Relaxed point defects in ZrN4TiZn2 (Pc)

Each is one defect in a periodic cell, named by the atoms that it adds and removes. Nearby atoms may have rearranged, and its site needn't be the most stable one. Unless it was free, the lattice is the bulk crystal's, which may come from another functional.

Zr in place of one N atom (N63Ti16Zn32Zr17, charge +2, atomic moments summing to 0.8 μB), loosely relaxed in r2SCAN:
128
Lattice="-10.4989 -6.528 0.0046 10.4989 -6.528 -0.0046 -0.0246 -6.528 11.3288" pbc="T T T"
Zr 7.533 -7.168 0.305
N -1.322 -2.446 0.789
N -1.38 -12.269 0.91
N -1.355 -8.99 0.909
N -6.981 -5.773 0.926
Zn -4.928 -5.724 0.934
N -1.362 -5.713 0.926
N 3.439 -5.724 0.917
Ti -4.934 -8.958 0.969
N -6.862 -8.898 1.022
N 3.618 -8.889 1.066
Ti 5.557 -8.932 1.116
Zn 5.402 -5.744 1.101
Zn -2.42 -10.661 1.822
N -4.311 -7.415 1.83
Zn -2.392 -4.065 1.802
N 0.925 -10.645 1.879
Zn 2.95 -10.617 1.927
N -9.492 -7.354 1.879
Zn -2.39 -7.356 1.868
Ti -7.522 -7.328 1.906
N 1.006 -7.349 1.873
Ti 2.964 -7.312 1.903
N 0.924 -4.071 1.887
Zn 2.934 -4.035 1.944
N -4.364 -10.554 1.952
N -4.337 -4.048 1.971
Zr -0.103 -12.24 2.77
Zr -0.019 -9.015 2.81
Zn 7.47 -7.83 2.835
Zr -0.06 -5.694 2.783
Zr -0.055 -2.465 2.816
N -1.373 -10.62 3.746
N -6.979 -7.271 3.749
Ti -4.94 -10.591 3.819
Ti 5.567 -10.638 3.817
Zn -4.923 -7.33 3.756
N -1.37 -7.347 3.765
N 3.458 -7.274 3.781
N -1.367 -4.081 3.756
N -1.394 -13.896 3.862
N -6.869 -10.653 3.865
N 3.637 -10.672 3.856
Zn 5.397 -7.261 3.955
Ti 2.973 -12.251 4.722
Zn -2.392 -12.217 4.749
N 1.011 -12.249 4.68
N -4.322 -12.141 4.703
N -9.555 -8.968 4.684
Zn -2.384 -8.978 4.676
N 0.94 -8.982 4.696
Zn -2.385 -5.73 4.698
N 1.023 -5.71 4.689
Ti 2.966 -5.689 4.749
N -4.306 -5.643 4.683
N -4.323 -9.017 4.785
Zn 2.945 -8.994 4.766
N 6.184 -9.003 4.768
Zn -7.536 -8.948 4.754
Zn 8.137 -9.133 4.89
Zr -0.01 -13.889 5.628
Zr 0.001 -10.605 5.63
Zr -0.036 -7.373 5.604
Zr 0.048 -4.066 5.64
N -1.326 -15.512 6.617
N -6.975 -12.291 6.597
N 3.518 -12.312 6.573
Zn 5.567 -12.251 6.588
Zn -4.924 -12.221 6.649
N -1.361 -12.249 6.596
Ti -4.918 -8.953 6.644
N -1.339 -8.976 6.587
N -1.341 -5.711 6.599
Ti 5.584 -8.968 6.659
N -6.846 -8.904 6.686
N 3.663 -8.917 6.686
Zn 8.13 -10.589 7.419
N -4.31 -13.94 7.505
N 1.044 -13.879 7.525
N -9.503 -10.608 7.534
Zn -2.382 -10.643 7.467
N 0.972 -10.62 7.523
N -4.306 -7.403 7.513
Zn -2.374 -7.365 7.499
N 1.054 -7.354 7.511
Zn -2.382 -13.861 7.553
Ti 2.992 -13.861 7.559
Zn -7.484 -10.594 7.611
Zn 2.993 -10.625 7.57
N 6.187 -10.564 7.639
Ti 3.02 -7.331 7.562
N -4.32 -10.525 7.665
Zr 0.055 -9.018 8.438
Zr 0.074 -5.694 8.425
Zr 0.026 -15.52 8.49
Zr -0.023 -12.236 8.455
N -1.308 -10.668 9.349
N -1.292 -17.069 9.358
N -1.366 -13.867 9.428
Zn 5.505 -13.867 9.382
N -6.967 -13.78 9.418
Zn -4.92 -13.839 9.428
N 3.509 -13.794 9.429
N 3.661 -10.667 9.512
Ti 5.572 -10.635 9.496
Ti -4.902 -10.549 9.531
N -1.447 -7.305 9.476
N -6.82 -10.616 9.552
Zn 8.04 -12.002 9.7
Zn -2.331 -9.235 10.12
N -4.315 -12.127 10.338
N 0.979 -8.982 10.336
N -4.337 -15.572 10.428
Zn -2.391 -15.456 10.359
N 0.943 -15.508 10.388
Zn -2.392 -12.286 10.384
N -9.447 -12.223 10.351
Ti -7.488 -12.218 10.401
N 1.013 -12.247 10.352
Ti 2.951 -12.228 10.384
N 6.267 -12.228 10.412
Zn 2.99 -8.95 10.401
Zn 2.951 -15.47 10.453
N -4.211 -8.907 10.569
Zr -0.032 -17.131 11.323
Zr -0.04 -13.899 11.293
Zr 0.011 -10.579 11.322
Zr 0.041 -7.379 11.273

Zr in place of one N atom (N63Ti16Zn32Zr17, charge +4, atomic moments summing to 0.7 μB), loosely relaxed in r2SCAN:
128
Lattice="-10.4989 -6.528 0.0046 10.4989 -6.528 -0.0046 -0.0246 -6.528 11.3288" pbc="T T T"
Zr 7.718 -7.009 0.182
N -1.35 -2.41 0.803
N -1.371 -12.255 0.949
N -1.352 -8.988 0.912
N -6.973 -5.775 0.932
N 3.491 -5.775 0.935
Zn -4.928 -5.741 0.922
N -1.367 -5.71 0.928
Ti 5.555 -9.01 1.048
N -6.848 -8.911 1.031
Ti -4.923 -8.937 0.974
Zn 5.422 -5.549 0.971
N 3.673 -8.918 1.066
N -4.306 -7.402 1.842
Zn -2.373 -4.088 1.826
Zn -2.386 -10.596 1.864
N 0.933 -10.639 1.882
Zn 2.945 -10.641 1.949
N -9.467 -7.357 1.896
Zn -2.384 -7.353 1.882
N 1.014 -7.355 1.871
Ti -7.498 -7.334 1.92
Ti 2.946 -7.34 1.91
N 0.927 -4.073 1.88
Zn 2.934 -4.049 1.948
N -4.329 -10.536 1.958
N -4.327 -4.028 1.951
Zn 7.469 -7.689 2.733
Zr -0.067 -12.234 2.788
Zr -0.008 -9.011 2.828
Zr -0.051 -5.698 2.792
Zr -0.051 -2.462 2.817
N -1.425 -13.899 3.831
Ti -4.938 -10.592 3.822
N -1.358 -10.619 3.758
Ti 5.558 -10.643 3.824
N -6.975 -7.272 3.765
Zn -4.925 -7.331 3.767
N -1.364 -7.347 3.773
N 3.493 -7.291 3.75
N -1.36 -4.085 3.753
N -6.864 -10.66 3.868
N 3.641 -10.676 3.869
Zn 5.4 -7.301 4.131
Ti 2.97 -12.256 4.736
N 1.005 -12.247 4.69
N -4.311 -12.146 4.698
N -9.558 -8.966 4.681
Zn -2.381 -8.974 4.683
N 0.945 -8.98 4.711
Zn -2.384 -5.734 4.694
N 1.03 -5.712 4.689
Ti 2.97 -5.699 4.738
N -4.307 -5.638 4.687
Zn -2.383 -12.202 4.767
Zn 8.139 -9.089 4.824
Zn -7.538 -8.952 4.756
N -4.322 -9.021 4.787
Zn 2.943 -8.999 4.776
N 6.178 -9.028 4.787
Zr -0.024 -13.895 5.635
Zr 0.003 -10.603 5.647
Zr -0.024 -7.369 5.62
Zr 0.056 -4.06 5.637
N -1.33 -15.504 6.594
N -6.978 -12.304 6.583
N 3.514 -12.314 6.585
Zn 5.555 -12.26 6.589
N -1.364 -12.249 6.601
Ti -4.925 -8.953 6.642
N -1.343 -8.975 6.602
N -1.348 -5.717 6.607
Zn -4.928 -12.219 6.655
Ti 5.58 -8.986 6.68
N -6.85 -8.904 6.687
N 3.661 -8.922 6.697
Zn 8.128 -10.553 7.312
N -4.317 -13.947 7.501
N 1.03 -13.879 7.521
N -9.506 -10.612 7.537
Zn -2.389 -10.646 7.48
N 0.963 -10.617 7.541
N -4.31 -7.402 7.525
Zn -2.385 -7.394 7.457
N 1.036 -7.36 7.537
Zn -2.389 -13.863 7.551
Ti 2.979 -13.865 7.559
Zn -7.487 -10.603 7.592
Zn 2.978 -10.629 7.576
Ti 3.005 -7.336 7.568
N 6.201 -10.587 7.661
N -4.328 -10.528 7.658
Zr 0.036 -9.038 8.445
Zr 0.076 -5.674 8.429
Zr 0.016 -15.522 8.493
Zr -0.033 -12.24 8.46
N -1.292 -17.083 9.362
N -1.371 -13.878 9.429
Zn 5.483 -13.88 9.378
N -6.973 -13.785 9.423
Zn -4.929 -13.84 9.422
N 3.498 -13.801 9.435
Zn 7.923 -11.974 9.404
N -1.324 -10.672 9.363
N 3.642 -10.678 9.526
N -6.828 -10.621 9.54
Ti -4.919 -10.562 9.511
Ti 5.541 -10.609 9.495
N -1.535 -7.296 9.585
Zn -2.367 -9.306 10.21
Zn -2.394 -15.493 10.343
N -4.325 -12.127 10.332
N 0.978 -8.998 10.342
N -4.343 -15.567 10.429
N 0.936 -15.511 10.395
Zn 2.939 -15.483 10.443
Zn -2.404 -12.314 10.382
N 1.013 -12.253 10.361
N -9.444 -12.222 10.355
Ti -7.481 -12.221 10.404
Ti 2.942 -12.247 10.394
N 6.276 -12.223 10.399
Zn 2.993 -8.955 10.41
N -4.25 -8.902 10.592
Zr -0.035 -17.13 11.32
Zr -0.059 -13.903 11.297
Zr 0.009 -10.604 11.32
Zr 0.144 -7.386 11.288

Zr in place of one N atom (N63Ti16Zn32Zr17, charge +6, atomic moments summing to 0.4 μB), loosely relaxed in r2SCAN:
128
Lattice="-10.4989 -6.528 0.0046 10.4989 -6.528 -0.0046 -0.0246 -6.528 11.3288" pbc="T T T"
N -1.326 -8.992 0.873
Ti 5.605 -8.946 0.91
N -6.939 -5.753 0.898
N 3.558 -5.766 0.868
Zn -4.901 -5.706 0.895
N -1.328 -5.72 0.936
Zn 5.572 -5.648 0.917
N -1.296 -2.47 0.939
N -1.309 -12.26 0.961
N -6.815 -8.896 1.023
Ti -4.894 -8.922 0.964
N 3.685 -8.91 0.963
Zn -2.387 -4.117 1.614
Zn -2.361 -7.391 1.747
N 6.245 -7.372 1.745
Zn -2.356 -10.596 1.839
N 0.997 -10.622 1.83
N -4.285 -7.37 1.847
N 1.088 -7.37 1.793
N -9.39 -7.343 1.836
Ti 3.051 -7.342 1.838
Zn 3.016 -10.597 1.881
N -4.295 -10.523 1.911
Zn 8.17 -7.418 1.894
Ti -7.422 -7.301 1.887
N 0.975 -4.099 1.881
Zn 3.013 -4.078 1.898
N -4.275 -3.994 1.932
Zr 0.123 -5.816 2.694
Zr 0.15 -2.385 2.727
Zr 0.015 -12.194 2.772
Zr 0.057 -9.033 2.798
Zn 5.542 -7.134 3.583
N -1.274 -13.825 3.682
N -1.293 -10.605 3.72
Ti 5.598 -10.579 3.741
Zn -4.929 -7.366 3.73
N -1.249 -7.414 3.659
N 3.567 -7.281 3.701
N -6.804 -10.651 3.828
Ti -4.883 -10.579 3.776
N 3.706 -10.64 3.826
N -6.922 -7.225 3.763
Zn -2.477 -6.273 4.456
N -4.265 -12.15 4.638
Zn 7.966 -8.341 4.604
N 1.07 -5.72 4.638
N 1.052 -12.231 4.673
Ti 2.991 -12.207 4.701
Zn -2.348 -12.095 4.726
Zn -2.331 -9.082 4.686
N -9.502 -8.972 4.658
N 1 -8.98 4.684
Zn -7.469 -8.946 4.722
Zn 3.005 -8.945 4.72
Ti 3.044 -5.708 4.683
N -4.271 -8.987 4.757
N -4.134 -5.483 4.788
N 6.3 -9.168 4.923
Zr 0.034 -13.891 5.595
Zr 0.048 -10.586 5.646
Zr 0.053 -7.375 5.61
Zr 0.258 -4.07 5.691
Zr 7.677 -10.639 6.122
N -1.38 -15.585 6.354
N -1.391 -5.659 6.433
N -6.978 -12.283 6.541
Zn -4.934 -12.193 6.549
N -1.314 -8.968 6.55
Zn 5.421 -12.385 6.581
N -1.355 -12.257 6.565
N 3.48 -12.282 6.563
Ti -4.904 -8.949 6.615
N -6.832 -8.892 6.66
N 3.578 -8.867 6.688
Ti 5.459 -8.849 6.696
N -4.337 -13.882 7.489
N 1 -13.9 7.49
Ti 2.953 -13.876 7.533
Zn -2.373 -10.622 7.51
N 0.954 -10.618 7.534
Zn -2.36 -7.49 7.536
N -4.271 -7.388 7.499
N 1.003 -7.318 7.52
Zn -2.42 -13.784 7.552
N -9.502 -10.609 7.559
Zn -7.466 -10.596 7.571
Zn 2.941 -10.594 7.564
N -4.31 -10.531 7.568
N 6.228 -10.535 7.613
Ti 2.955 -7.27 7.561
Zr -0.027 -12.226 8.431
Zr -0.065 -15.533 8.472
Zr 0.018 -9.011 8.47
Zr -0.026 -5.68 8.487
Zn 7.62 -11.511 8.758
N -1.303 -17.123 9.396
N -1.391 -13.884 9.384
Zn 5.51 -13.886 9.382
N -6.988 -13.77 9.403
Zn -4.947 -13.793 9.428
N 3.495 -13.793 9.374
Ti -4.915 -10.596 9.434
N -1.333 -10.612 9.395
N -1.393 -7.325 9.435
N -6.842 -10.643 9.494
N 3.556 -10.631 9.515
Ti 5.42 -10.512 9.495
N 6.236 -12.106 10.191
Zn -2.413 -15.514 10.334
N 0.924 -15.507 10.305
N 1.008 -12.256 10.336
N -9.47 -12.235 10.328
Zn -2.389 -12.244 10.319
N -4.3 -12.13 10.32
Zn -2.367 -9.038 10.317
N -4.364 -15.515 10.407
Zn 2.949 -15.492 10.369
Ti 2.947 -12.255 10.366
Ti -7.494 -12.21 10.377
N -4.308 -8.996 10.404
N 0.959 -8.976 10.354
Zn 2.962 -8.905 10.429
Zn 7.947 -12.715 10.847
Zr -0.053 -13.918 11.224
Zr -0.017 -17.115 11.293
Zr 0.025 -10.601 11.297
Zr 0.043 -7.36 11.252

Zr in place of one N atom (N63Ti16Zn32Zr17, charge -2, atomic moments summing to 0.7 μB), loosely relaxed in r2SCAN:
128
Lattice="-10.4989 -6.528 0.0046 10.4989 -6.528 -0.0046 -0.0246 -6.528 11.3288" pbc="T T T"
Zr 0.049 -10.611 0.005
Zr -0.057 -4.081 0.015
N -1.255 -2.428 0.817
N -1.307 -12.274 0.932
Ti -4.877 -9.036 0.935
N -1.365 -9.03 0.917
Ti 5.609 -9.013 0.911
N -6.903 -5.773 0.875
Zn -4.855 -5.751 0.883
N 3.543 -5.825 0.902
Zn 5.599 -5.769 0.888
N -1.388 -5.732 0.931
N -6.794 -8.96 0.973
N 3.678 -8.944 0.975
N -4.303 -7.469 1.79
N 6.303 -7.464 1.767
N 0.972 -7.393 1.843
Ti 2.906 -7.399 1.814
Zn 8.238 -7.413 1.814
N -9.298 -7.309 1.794
Zn 2.947 -4.116 1.831
Zn -2.365 -10.711 1.878
N -4.321 -10.633 1.938
N 1.01 -10.584 1.855
Zn 3.017 -10.635 1.903
Zn -2.379 -7.356 1.878
Ti -7.368 -7.341 1.864
N 0.944 -4.185 1.862
N -4.307 -4.06 1.855
Zn -2.303 -3.997 2.134
Zr 0.108 -12.298 2.803
Zr -0.032 -9.053 2.832
Zr -0.056 -5.78 2.784
Zr 0.28 -2.457 2.8
Zn 5.305 -7.431 3.423
N -1.082 -13.95 3.653
Zn -4.835 -7.381 3.738
N 3.355 -7.376 3.651
N -6.883 -7.264 3.719
N -1.346 -10.682 3.765
N 3.716 -10.673 3.826
Ti 5.69 -10.679 3.756
N -6.96 -10.584 3.754
Ti -5.065 -10.629 3.764
N -1.389 -7.378 3.773
Zr 8.233 -8.997 4.573
Zn -2.308 -5.451 4.635
Zn -2.099 -12.339 4.665
N -5.159 -12.242 4.694
N 1.158 -12.19 4.695
Ti 3.095 -12.241 4.721
N -9.386 -9.006 4.749
Zn -2.372 -9.021 4.707
N 0.933 -8.98 4.7
Zn 2.933 -9.045 4.722
N -4.274 -5.707 4.659
N 1.042 -5.745 4.663
Ti 3.167 -5.728 4.684
N -4.318 -9.104 4.758
N 6.043 -8.999 4.803
Zn -7.423 -8.907 4.763
Zn -3.856 -13.525 5.428
Zr 0.179 -13.921 5.642
Zr -0.067 -7.348 5.61
Zr 0.069 -10.613 5.682
Zr 0.17 -4.114 5.684
N -1.287 -15.544 6.553
N -7.154 -12.311 6.649
N -1.181 -12.255 6.637
N 3.588 -12.322 6.595
Zn 5.629 -12.308 6.567
Ti -4.873 -8.992 6.624
N -1.345 -9.028 6.587
Ti 5.476 -9.078 6.66
N -6.785 -8.953 6.697
N 3.583 -8.959 6.671
N -1.315 -5.792 6.661
Zn -5.211 -12.115 6.863
N -4.329 -13.962 7.411
Zn -2.326 -13.874 7.532
Zn -2.322 -10.673 7.505
Zn 8.162 -10.686 7.457
N -4.269 -7.452 7.498
Zn -2.348 -7.389 7.539
N 1.003 -7.386 7.536
N 1.126 -13.893 7.611
Ti 3.05 -13.882 7.566
Zn 2.99 -10.67 7.599
N -9.524 -10.623 7.637
Zn -7.563 -10.573 7.628
N -4.268 -10.573 7.617
N 1.002 -10.611 7.575
N 6.211 -10.612 7.588
Ti 2.919 -7.379 7.571
Zr -0.032 -15.544 8.455
Zr 0.034 -12.242 8.467
Zr 0.004 -9.017 8.501
Zr -0.042 -5.706 8.473
N -1.367 -17.171 9.412
Zn -4.928 -13.909 9.413
N -1.397 -13.892 9.42
Zn 5.603 -13.891 9.408
N -6.969 -13.835 9.399
N 3.559 -13.825 9.426
Ti 5.599 -10.68 9.446
N -1.345 -10.648 9.403
N -1.348 -7.37 9.433
N -6.822 -10.67 9.515
N 3.673 -10.708 9.516
Ti -4.898 -10.636 9.468
N -4.305 -12.216 10.275
N 6.226 -12.211 10.317
Zn -2.348 -8.985 10.334
N -4.322 -15.597 10.39
Zn -2.377 -15.57 10.351
N 0.942 -15.506 10.39
Zn 2.941 -15.51 10.392
Ti -7.494 -12.259 10.375
Zn -2.385 -12.261 10.381
N 1.032 -12.274 10.395
Ti 2.974 -12.278 10.387
Zn 8.151 -12.273 10.38
N -9.429 -12.242 10.361
N -4.286 -9.055 10.406
N 0.976 -9.024 10.367
Zn 2.976 -9.005 10.388
Zr -0.079 -13.927 11.276
Zr 0.014 -7.4 11.289

Zr in place of one Zn atom (N64Ti16Zn31Zr17, charge +2), loosely relaxed in r2SCAN:
128
Lattice="-10.4989 -6.528 0.0046 10.4989 -6.528 -0.0046 -0.0246 -6.528 11.3288" pbc="T T T"
Zr 0.01 -10.586 -0.001
N -1.357 -12.24 0.943
N -1.34 -8.976 0.931
Ti 5.579 -9.003 0.911
N -6.975 -5.785 0.911
N 3.519 -5.794 0.926
Zn -4.924 -5.744 0.889
N -1.362 -5.717 0.94
Zn 5.563 -5.675 0.887
N -1.351 -2.447 0.925
Ti -4.917 -8.959 0.955
N -6.848 -8.919 1.018
N 3.664 -8.914 1.005
N -4.308 -7.414 1.821
N 6.21 -7.408 1.808
Zn 8.169 -7.343 1.831
Zn -2.369 -10.607 1.863
N 0.958 -10.614 1.893
Zn 2.973 -10.632 1.906
N -9.468 -7.351 1.887
Ti -7.509 -7.341 1.895
Zn -2.386 -7.348 1.879
N 1.035 -7.349 1.874
Ti 2.964 -7.346 1.861
Zn -2.378 -4.093 1.852
N 0.948 -4.087 1.894
Zn 2.958 -4.078 1.907
N -4.331 -4.029 1.915
N -4.321 -10.55 1.954
Zr -0.018 -12.219 2.803
Zr -0.005 -9.002 2.836
Zr -0.049 -5.693 2.801
Zr 0.001 -2.473 2.831
N -6.981 -7.274 3.748
Zn -4.929 -7.33 3.737
N 3.576 -7.262 3.748
N -1.408 -13.871 3.779
N 3.66 -10.673 3.841
Ti 5.582 -10.684 3.776
N -1.342 -10.6 3.765
Ti -4.927 -10.534 3.792
N -1.356 -7.344 3.774
Zr 5.65 -7.335 3.774
N -1.354 -4.095 3.758
N -6.847 -10.649 3.858
Ti 2.982 -12.253 4.727
Zn -2.318 -12.189 4.744
N 1.026 -12.24 4.709
N -4.268 -12.113 4.68
N -9.558 -8.973 4.726
Zn -2.37 -8.958 4.709
N 0.964 -8.965 4.719
Zn 8.18 -9.029 4.728
N -4.302 -5.664 4.665
Zn -2.379 -5.735 4.725
N 1.028 -5.703 4.703
Ti 2.954 -5.67 4.737
N 6.21 -9.084 4.79
N -4.317 -8.998 4.767
Zn 2.953 -9.01 4.771
Zn -7.545 -8.942 4.761
Zr -0.028 -13.892 5.647
Zr -0.035 -7.367 5.648
Zr 0.016 -10.582 5.679
Zr -0.001 -4.064 5.685
N -1.352 -15.513 6.604
N -6.981 -12.295 6.558
N 3.516 -12.314 6.572
Zn 5.57 -12.269 6.587
N -1.369 -12.242 6.613
Ti -4.93 -8.952 6.633
N -1.339 -8.972 6.593
N -1.363 -5.722 6.609
Zn -4.933 -12.227 6.651
Ti 5.571 -9.012 6.68
N -6.861 -8.91 6.685
N 3.649 -8.924 6.684
N -4.321 -13.959 7.472
N 1.015 -13.88 7.54
Zn -2.378 -10.604 7.538
N -4.312 -7.419 7.503
N 1.032 -7.35 7.541
Zn -2.392 -13.88 7.557
Ti 2.975 -13.865 7.56
N -9.551 -10.614 7.56
Zn -7.541 -10.6 7.584
N 0.953 -10.618 7.557
Zn 2.966 -10.634 7.585
N 6.176 -10.587 7.617
Zn 8.12 -10.636 7.551
N -4.324 -10.547 7.59
Zn -2.389 -7.347 7.555
Ti 2.982 -7.337 7.554
Zr -0.01 -15.532 8.509
Zr -0.04 -12.22 8.476
Zr 0 -9.006 8.505
Zr -0.033 -5.693 8.478
N -1.354 -17.144 9.432
Zn -4.936 -13.874 9.419
N -1.378 -13.872 9.437
Zn 5.561 -13.859 9.412
N -6.991 -13.805 9.399
N 3.505 -13.8 9.411
Ti -4.935 -10.626 9.445
N -1.356 -10.61 9.425
N -1.364 -7.344 9.438
N -6.866 -10.668 9.511
N 3.631 -10.674 9.518
Ti 5.564 -10.633 9.472
N -4.326 -12.174 10.303
N 6.18 -12.181 10.333
Zn -2.385 -8.973 10.35
N -4.337 -15.564 10.429
Zn -2.394 -15.505 10.365
N 0.936 -15.497 10.393
Zn 2.946 -15.495 10.387
N -9.479 -12.239 10.38
Ti -7.523 -12.246 10.388
Zn -2.403 -12.242 10.374
N 1.013 -12.236 10.376
Ti 2.965 -12.247 10.386
Zn 8.105 -12.248 10.373
N -4.333 -9.037 10.422
N 0.942 -8.974 10.391
Zn 2.958 -8.966 10.406
Zr -0.061 -13.895 11.295
Zr -0.02 -10.588 11.327
Zr -0.03 -7.368 11.298

Zr in place of one Zn atom (N64Ti16Zn31Zr17, charge +1, atomic moments summing to 0.7 μB), loosely relaxed in r2SCAN:
128
Lattice="-10.4989 -6.528 0.0046 10.4989 -6.528 -0.0046 -0.0246 -6.528 11.3288" pbc="T T T"
Zr 0.011 -10.586 0.002
Zr 0.006 -4.061 0.001
N -1.353 -12.239 0.941
N -1.347 -8.98 0.927
Ti 5.574 -8.995 0.917
N -6.975 -5.787 0.912
N 3.529 -5.792 0.924
Zn -4.923 -5.742 0.893
N -1.365 -5.712 0.935
Zn 5.568 -5.678 0.888
N -1.345 -2.447 0.926
Ti -4.918 -8.961 0.958
N -6.849 -8.919 1.017
N 3.663 -8.927 1
N -4.306 -7.415 1.823
N 6.235 -7.403 1.803
Zn 8.182 -7.342 1.832
N -4.318 -10.55 1.947
Zn -2.369 -10.609 1.866
N 0.957 -10.615 1.891
Zn 2.971 -10.63 1.905
N -9.466 -7.352 1.885
Ti -7.508 -7.342 1.896
Zn -2.382 -7.346 1.88
N 1.042 -7.35 1.857
Ti 2.966 -7.349 1.873
Zn -2.374 -4.091 1.853
N 0.954 -4.087 1.886
Zn 2.964 -4.085 1.91
N -4.328 -4.032 1.917
Zr -0.015 -12.217 2.803
Zr -0.007 -8.991 2.836
Zr -0.035 -5.702 2.809
Zr 0.01 -2.481 2.835
N -6.979 -7.271 3.749
Zn -4.927 -7.332 3.741
N -1.4 -13.872 3.778
N 3.661 -10.67 3.843
Ti 5.583 -10.684 3.774
N -1.348 -10.607 3.765
Ti -4.928 -10.54 3.795
N -1.357 -7.348 3.775
N 3.559 -7.266 3.767
Zr 5.63 -7.333 3.766
N -1.361 -4.09 3.757
N -6.838 -10.645 3.852
Zn -2.32 -12.2 4.739
N 1.029 -12.238 4.709
Ti 2.984 -12.249 4.728
N -4.264 -12.123 4.679
N -9.554 -8.972 4.728
Zn -2.368 -8.957 4.713
N 0.964 -8.971 4.713
Zn 8.176 -9.02 4.722
N -4.3 -5.664 4.668
Zn -2.375 -5.738 4.725
N 1.026 -5.691 4.701
N 6.208 -9.081 4.782
N -4.315 -8.997 4.772
Zn 2.95 -9 4.778
Zn -7.541 -8.948 4.756
Ti 2.956 -5.673 4.752
Zr -0.026 -13.893 5.641
Zr -0.007 -7.357 5.641
Zr 0.009 -10.576 5.673
Zr -0.01 -4.069 5.678
N -1.359 -15.51 6.601
N -6.979 -12.291 6.582
N 3.517 -12.312 6.574
Zn 5.571 -12.267 6.587
Zn -4.936 -12.229 6.647
N -1.373 -12.247 6.608
Ti -4.929 -8.953 6.634
N -1.345 -8.98 6.596
N -1.366 -5.719 6.611
Ti 5.571 -9.01 6.673
N -6.86 -8.907 6.684
N 3.652 -8.927 6.688
N -4.321 -13.959 7.473
N 1.015 -13.881 7.539
Zn -2.379 -10.61 7.533
Zn 8.12 -10.632 7.549
N -4.311 -7.418 7.504
Zn -2.386 -7.35 7.548
Zn -2.392 -13.88 7.553
Ti 2.974 -13.864 7.562
N -9.553 -10.611 7.556
Zn -7.545 -10.598 7.587
N 0.953 -10.616 7.556
Zn 2.963 -10.633 7.588
N 6.175 -10.585 7.616
N -4.325 -10.549 7.592
N 1.026 -7.349 7.551
Ti 2.974 -7.336 7.555
Zr -0.011 -15.53 8.507
Zr -0.043 -12.217 8.471
Zr -0.009 -9.002 8.499
Zr -0.037 -5.692 8.473
N -1.357 -17.143 9.43
Zn -4.937 -13.873 9.419
N -1.385 -13.871 9.43
Zn 5.559 -13.861 9.413
N -6.99 -13.804 9.404
N 3.504 -13.8 9.412
Ti -4.936 -10.624 9.449
N -1.36 -10.612 9.421
N -1.371 -7.344 9.44
N -6.866 -10.666 9.512
N 3.63 -10.674 9.521
Ti 5.562 -10.631 9.471
N -4.327 -12.175 10.306
N 6.182 -12.179 10.329
N -4.337 -15.563 10.429
Zn -2.393 -15.504 10.361
N 0.933 -15.499 10.389
Zn 2.941 -15.496 10.394
N -9.481 -12.238 10.377
Ti -7.525 -12.245 10.387
Zn -2.404 -12.241 10.372
N 1.008 -12.238 10.373
Ti 2.962 -12.248 10.394
Zn 8.106 -12.248 10.373
N -4.332 -9.036 10.422
Zn -2.385 -8.975 10.352
N 0.941 -8.972 10.386
Zn 2.954 -8.966 10.406
Zr -0.069 -13.897 11.305
Zr -0.028 -7.37 11.298
